Relaxed point defects in NbP (I41md)

Each is one defect in a periodic cell, named by the atoms that it adds and removes. Nearby atoms may have rearranged, and its site needn't be the most stable one. Unless it was free, the lattice is the bulk crystal's, which may come from another functional.

One interstitial Ne atom (Nb32NeP32), relaxed in r2SCAN with the lattice free:
65
Lattice="6.659 6.7193 0 6.659 -6.7193 0 0 0 -11.5683" pbc="T T T"
Nb 3.28 -0.018 -11.563
Nb 10.011 -0.017 -11.563
Nb 3.352 3.377 -11.563
Nb 9.939 3.377 -11.563
Ne 6.641 5.039 -10.523
P 4.972 -3.345 -9.639
P 8.319 -3.345 -9.639
P 4.972 -0.015 -9.639
P 8.319 -0.015 -9.639
P 1.667 0.082 -9.577
P 11.623 0.083 -9.577
P 4.963 3.276 -9.577
P 8.326 3.278 -9.577
Nb 3.293 -1.68 -8.664
Nb 6.646 -1.68 -8.682
Nb 9.998 -1.68 -8.664
Nb 6.646 -5.023 -8.65
Nb 3.316 1.679 -8.647
Nb 6.646 1.663 -8.65
Nb 9.975 1.68 -8.647
Nb 6.645 5.039 -8.364
P 6.646 -6.67 -6.663
P 9.977 -3.357 -6.735
P 6.646 -3.349 -6.739
P 3.315 -0.003 -6.735
P 6.646 -0.011 -6.739
P 9.977 -0.003 -6.735
P 6.646 3.31 -6.663
P 9.974 3.363 -6.735
Nb 8.32 -5.019 -5.771
Nb 4.975 -1.68 -5.783
Nb 8.316 -1.68 -5.783
Nb 11.635 -1.68 -5.768
Nb 4.972 1.659 -5.771
Nb 8.32 1.659 -5.771
Nb 11.631 1.7 -5.771
Nb 8.315 5.039 -5.768
P 6.646 -5.006 -3.854
P 3.309 -1.68 -3.857
P 6.646 -1.68 -3.861
P 9.983 -1.68 -3.857
P 6.646 1.646 -3.854
P 3.316 1.679 -3.86
P 9.975 1.68 -3.86
P 6.646 5.039 -3.861
Nb 4.969 -3.341 -2.904
Nb 8.323 -3.341 -2.904
Nb 1.649 0.024 -2.912
Nb 4.969 -0.019 -2.904
Nb 8.323 -0.019 -2.904
Nb 11.643 0.024 -2.913
Nb 4.984 3.336 -2.913
Nb 8.308 3.336 -2.912
P 11.649 -1.68 -1.053
P 8.3 5.039 -1.051
P 8.359 -4.995 -1.004
P 4.967 -1.68 -0.96
P 8.324 -1.68 -0.96
P 4.932 1.634 -1.004
P 8.359 1.635 -1.004
P 11.591 1.725 -1.004
Nb 6.645 -6.527 -0.128
Nb 6.645 3.167 -0.128
Nb 6.646 -3.357 -0.011
Nb 6.646 -0.003 -0.011
